Relaxed surfaces of LaZnPO (P4/nmm)

Miller indices refer to the conventional cell with roughly a = 4.0 Å, c = 9.0 Å. A slab's termination, or an adsorbate's site, needn't be the most stable one. Unless it was free, the lattice is the bulk crystal's, which may come from another functional.

A (102) slab (8 La, 8 O, 8 P and 8 Zn atoms), relaxed in r2SCAN:
32
Lattice="4.028 0 0 0 12.0341 0 0 0 26.113" pbc="T T F"
O 1.007 4.006 7.842
Zn 1.007 9.977 8.123
P 1.007 7.572 8.368
La 1.007 1.761 8.567
La 3.021 4.92 8.593
P 3.021 11.108 8.625
O 3.021 2.674 9.305
Zn 3.021 8.585 9.303
O 1.007 1.33 10.815
Zn 1.007 7.329 10.802
P 1.007 4.906 11.334
La 1.007 11.059 11.481
La 3.021 2.253 11.698
P 3.021 8.402 11.821
Zn 3.021 5.99 12.312
O 3.021 11.994 12.304
Zn 1.007 4.596 13.801
O 1.007 10.626 13.809
P 1.007 2.184 14.292
La 1.007 8.333 14.415
La 3.021 11.561 14.632
P 3.021 5.68 14.779
Zn 3.021 3.257 15.311
O 3.021 9.256 15.298
Zn 1.007 2 16.81
O 1.007 7.912 16.808
La 1.007 5.666 17.52
La 3.021 8.825 17.546
P 1.007 11.512 17.488
P 3.021 3.014 17.745
Zn 3.021 0.608 17.99
O 3.021 6.579 18.271

A (101) slab (6 La, 6 O, 6 P and 6 Zn atoms), relaxed in r2SCAN:
24
Lattice="4.028 0 0 0 9.8053 0 0 0 26.0051" pbc="T T F"
P 1.007 6.396 7.906
O 1.007 2.798 8.419
Zn 3.021 7.352 8.517
La 3.021 3.891 8.832
La 1.007 0.9 9.786
O 3.021 1.991 10.223
Zn 1.007 6.864 10.281
P 3.021 8.283 10.824
P 1.007 4.74 11.537
O 1.007 1.197 12.082
Zn 3.021 6.103 12.066
La 3.021 2.343 12.63
La 1.007 8.994 13.375
O 3.021 0.335 13.923
Zn 1.007 5.234 13.939
P 3.021 6.597 14.468
P 1.007 3.054 15.182
Zn 3.021 4.473 15.724
O 1.007 9.346 15.782
La 3.021 0.632 16.219
La 1.007 7.447 17.173
Zn 1.007 3.985 17.488
O 3.021 8.539 17.586
P 3.021 4.941 18.099

A (103) slab (10 La, 10 O, 10 P and 10 Zn atoms), relaxed in r2SCAN with the first 12 atoms held:
40
Lattice="4.028 0 0 0 15.0314 0 0 0 27.6181" pbc="T T F"
Zn 3.021 1.269 12.611
P 3.021 3.745 12.572
O 1.007 8.785 12.611
La 1.007 6.425 12.808
La 3.021 9.525 13.612
O 3.021 7.166 13.809
P 1.007 12.205 13.848
Zn 1.007 14.681 13.809
P 3.021 0.507 14.968
O 1.007 5.547 15.007
Zn 3.021 13.062 15.007
La 1.007 3.187 15.204
O 1.007 0.492 7.944
La 1.007 13.299 8.145
La 3.021 1.244 8.939
O 3.021 13.823 9.026
P 1.007 3.717 9.06
Zn 1.007 6.095 9.268
P 3.021 7.092 9.974
O 1.007 12.02 10.064
Zn 3.021 4.529 10.223
La 1.007 9.609 10.483
O 3.021 10.417 11.322
La 3.021 12.774 11.298
P 1.007 0.424 11.39
Zn 1.007 2.926 11.417
La 3.021 6.317 16.041
O 3.021 3.894 16.186
P 1.007 9 16.151
Zn 1.007 11.448 16.354
P 3.021 12.372 17.317
O 1.007 2.228 17.395
Zn 3.021 9.88 17.495
La 1.007 14.944 17.764
La 3.021 3.028 18.335
O 3.021 0.678 18.638
Zn 1.007 8.244 18.56
P 1.007 5.531 18.714
Zn 3.021 6.608 19.411
P 3.021 8.942 19.697

A (114) slab (12 La, 12 O, 12 P and 12 Zn atoms), relaxed in r2SCAN:
48
Lattice="5.6965 0 0 0 14.4817 0 0 0 24.9404" pbc="T T F"
P 0 3.492 7.883
La 0 11.05 7.978
O 1.34 12.903 8.106
O 4.357 12.903 8.106
Zn 1.277 5.516 8.324
Zn 4.419 5.516 8.324
P 0 7.475 8.257
La 0 0.173 8.419
P 2.848 1.248 9.662
La 2.848 8.539 9.723
O 1.437 10.509 9.674
O 4.26 10.509 9.674
Zn 1.422 3.239 9.843
Zn 4.275 3.239 9.843
La 2.848 12.478 9.833
P 2.848 5.276 10.128
P 0 13.529 11.287
La 0 6.382 11.501
O 1.425 8.292 11.566
O 4.271 8.292 11.566
La 0 10.171 11.587
Zn 1.427 1.063 11.653
Zn 4.269 1.063 11.653
P 0 3.04 11.951
P 2.848 11.275 12.989
Zn 1.421 13.252 13.288
Zn 4.275 13.252 13.288
La 2.848 4.144 13.353
O 1.423 6.023 13.375
O 4.273 6.023 13.375
La 2.848 7.934 13.44
P 2.848 0.786 13.653
P 0 9.04 14.812
La 0 1.837 15.107
Zn 1.426 11.076 15.098
Zn 4.27 11.076 15.098
La 0 5.776 15.217
O 1.412 3.806 15.266
O 4.285 3.806 15.266
P 0 13.067 15.279
La 2.848 14.142 16.521
Zn 1.571 8.799 16.616
Zn 4.126 8.799 16.616
P 2.848 6.84 16.684
O 1.508 1.412 16.835
O 4.188 1.412 16.835
La 2.848 3.266 16.962
P 2.848 10.824 17.058
